Relaxed surfaces of NaCuTe (P63/mmc)

Miller indices refer to the conventional cell with roughly a = 4.4 Å, c = 8.6 Å. A slab's termination, or an adsorbate's site, needn't be the most stable one. Unless it was free, the lattice is the bulk crystal's, which may come from another functional.

A (0001) slab (8 Cu, 8 Na and 8 Te atoms), relaxed in r2SCAN:
24
Lattice="4.3862 0 0 0 7.5971 0 0 0 32.0275" pbc="T T F"
Na 0 0.058 7.9
Cu 0 5.04 9.543
Te 2.193 6.307 9.513
Te 0 2.534 9.603
Cu 2.193 1.263 9.687
Na 0 0.019 11.737
Na 2.193 3.777 11.694
Te 0 5.067 13.842
Te 2.193 1.265 13.886
Cu 0 2.535 13.865
Cu 2.193 6.333 13.863
Na 2.193 3.807 16.009
Na 0 7.588 16.019
Te 0 2.533 18.142
Cu 2.193 1.263 18.162
Cu 0 5.063 18.164
Te 2.193 6.329 18.185
Na 0 0.022 20.334
Na 2.193 3.78 20.29
Cu 0 2.535 22.34
Te 2.193 1.264 22.425
Te 0 5.089 22.514
Cu 2.193 6.355 22.485
Na 2.193 3.741 24.128

A (0001) slab (4 Cu, 4 Na and 4 Te atoms), relaxed in r2SCAN with the first 6 atoms held:
12
Lattice="4.3862 0 0 -2.1931 3.7986 0 0 0 29.8766" pbc="T T F"
Cu 2.193 1.266 11.712
Te 0 2.532 11.712
Na 0 0 13.863
Te 2.193 1.266 16.014
Cu 0 2.532 16.014
Na 0 0 18.165
Cu 0 2.532 7.338
Te 2.193 1.266 7.356
Na 0 0 9.39
Cu 2.193 1.266 20.417
Te 0 2.532 20.437
Na 0 0 22.515

A (10-12) slab (10 Cu, 10 Na and 10 Te atoms), relaxed in r2SCAN:
30
Lattice="4.3862 0 0 0 11.4779 0 0 0 27.1587" pbc="T T F"
Te 2.193 4.071 7.401
Na 2.193 0.998 7.765
Na 0 6.417 7.843
Cu 0 3.211 8.337
Te 2.193 9.2 8.39
Cu 0 10.47 8.728
Te 0 1.251 10.105
Cu 2.193 7.387 10.191
Na 2.193 3.945 10.509
Te 0 6.438 11.117
Cu 2.193 0.496 11.186
Na 0 9.508 11.243
Cu 0 4.651 12.883
Te 2.193 10.54 13.323
Na 0 1.421 13.579
Na 2.193 7.16 13.579
Te 2.193 3.78 13.836
Cu 0 9.669 14.276
Na 0 4.812 15.916
Cu 2.193 2.346 15.973
Te 0 7.881 16.042
Na 2.193 10.374 16.65
Cu 2.193 6.933 16.967
Te 0 1.591 17.053
Cu 0 3.849 18.431
Te 2.193 5.119 18.769
Cu 0 11.109 18.821
Na 0 7.903 19.315
Na 2.193 1.844 19.393
Te 2.193 10.249 19.757

A (11-24) slab (14 Cu, 14 Na and 14 Te atoms), relaxed in r2SCAN:
42
Lattice="7.5971 0 0 0 12.2874 0 0 0 24.0338" pbc="T T F"
Te 6.255 2.957 7.108
Te 1.342 9.101 7.108
Na 7.472 5.844 7.484
Na 0.125 11.988 7.484
Cu 0.918 2.525 7.806
Cu 6.679 8.669 7.806
Cu 5.261 1.404 8.817
Cu 2.336 7.548 8.817
Te 2.69 1.316 8.944
Na 3.917 4.334 8.944
Te 4.908 7.46 8.944
Na 3.68 10.477 8.944
Te 1.231 5.927 10.428
Te 6.366 12.071 10.428
Na 7.52 2.88 10.531
Cu 6.287 5.986 10.485
Na 0.077 9.024 10.531
Cu 1.31 12.13 10.485
Na 3.799 1.327 12.017
Cu 2.49 4.399 12.017
Te 5.025 4.399 12.017
Na 3.799 7.471 12.017
Te 2.572 10.543 12.017
Cu 5.107 10.543 12.017
Cu 6.287 2.812 13.549
Na 7.52 5.918 13.503
Cu 1.31 8.956 13.549
Na 0.077 12.061 13.503
Te 1.231 2.871 13.606
Te 6.366 9.015 13.606
Te 4.908 1.338 15.09
Na 3.917 4.465 15.089
Te 2.69 7.482 15.09
Na 3.68 10.608 15.089
Cu 2.336 1.25 15.217
Cu 5.261 7.394 15.217
Cu 6.679 0.129 16.227
Cu 0.918 6.273 16.227
Na 7.472 2.954 16.55
Na 0.125 9.098 16.55
Te 6.255 5.841 16.926
Te 1.342 11.985 16.926

A (10-11) slab (16 Cu, 16 Na and 16 Te atoms), relaxed in r2SCAN with the first 18 atoms held:
48
Lattice="8.7724 0 0 2.1931 9.405 0 0 0 28.7198" pbc="T T F"
Te 4.386 8.816 12.333
Te 8.772 8.816 12.333
Na 2.193 6.337 12.622
Na 6.579 6.337 12.622
Te 4.386 3.858 12.912
Te 8.772 3.858 12.912
Cu 2.193 3.346 14.07
Cu 6.579 3.346 14.07
Na 4.386 0.867 14.36
Na 8.772 0.867 14.36
Cu 4.386 7.793 14.649
Cu 8.772 7.793 14.649
Te 2.193 7.282 15.808
Te 6.579 7.282 15.808
Na 4.386 4.802 16.097
Na 8.772 4.802 16.097
Te 2.193 2.323 16.387
Te 6.579 2.323 16.387
Na 8.758 3.679 7.847
Cu 2.264 1.042 8.408
Te 8.672 0.793 8.741
Te 4.645 0.902 8.7
Cu 5.218 3.293 8.855
Na 8.863 7.81 9.224
Te 2.117 5.344 9.343
Te 6.525 5.377 9.305
Na 4.22 7.678 9.275
Cu 4.28 4.793 10.563
Cu 8.722 4.907 10.606
Na 2.178 2.446 10.944
Na 6.726 2.318 11.052
Cu 2.201 9.345 11.139
Cu 6.57 9.395 11.102
Cu 8.781 1.744 17.618
Cu 4.378 1.794 17.581
Na 8.626 8.821 17.668
Na 4.401 8.693 17.776
Cu 6.63 6.232 18.114
Cu 2.299 6.346 18.156
Na 2.359 3.461 19.445
Te 4.462 5.795 19.377
Te 8.827 5.762 19.414
Na 6.488 3.329 19.496
Cu 10.134 7.846 19.864
Te 8.514 0.832 20.02
Te 4.486 0.941 19.979
Cu 2.122 0.692 20.312
Na 6.594 7.46 20.873

A (10-13) slab (20 Cu, 20 Na and 20 Te atoms), relaxed in r2SCAN:
60
Lattice="8.7724 0 0 2.1931 14.2789 0 0 0 26.2642" pbc="T T F"
Na 8.779 0.494 7.46
Te 6.768 2.593 8.347
Cu 4.387 2.982 8.277
Te 2.006 2.598 8.367
Na 2.37 5.825 8.728
Na 6.402 5.807 8.721
Te 6.574 8.873 8.706
Te 2.204 8.909 8.753
Cu 8.766 3.974 9.177
Cu 8.775 7.896 9.504
Cu 4.39 7.939 9.608
Na 8.722 11.033 9.566
Na 4.443 11.058 9.566
Cu 2.188 0.441 9.782
Cu 6.583 0.445 9.773
Te 2.19 13.491 10.316
Te 6.581 13.654 10.464
Te 8.781 5.753 10.999
Na 4.384 2.522 11.119
Te 4.4 5.873 11.197
Na 8.776 2.214 11.277
Na 6.579 8.288 11.834
Cu 2.202 4.803 11.902
Cu 6.591 4.791 11.883
Na 2.194 8.244 11.853
Cu 2.191 11.536 11.937
Cu 6.578 11.632 11.963
Te 4.393 10.617 12.805
Te 8.762 10.606 12.799
Na 4.386 13.839 13.132
Na 8.772 13.839 13.132
Te 2.187 2.783 13.459
Te 6.59 2.794 13.465
Cu 8.773 1.768 14.301
Cu 4.388 1.864 14.327
Na 8.773 5.112 14.431
Na 4.386 5.156 14.411
Cu 4.377 8.597 14.362
Cu 8.76 8.609 14.381
Na 6.575 11.186 14.987
Te 2.179 7.527 15.067
Na 2.195 10.878 15.145
Te 6.571 7.647 15.265
Te 2.192 14.025 15.8
Te 6.582 14.188 15.948
Cu 4.391 12.959 16.482
Cu 8.769 12.955 16.491
Na 2.136 2.342 16.698
Na 6.63 2.367 16.698
Cu 2.189 5.461 16.657
Cu 6.577 5.504 16.76
Cu 6.586 9.426 17.087
Te 4.375 4.491 17.511
Na 4.209 7.575 17.536
Na 8.95 7.593 17.543
Te 8.777 4.527 17.558
Te 4.574 10.802 17.897
Te 8.584 10.807 17.917
Cu 2.192 10.418 17.988
Na 6.572 12.906 18.804
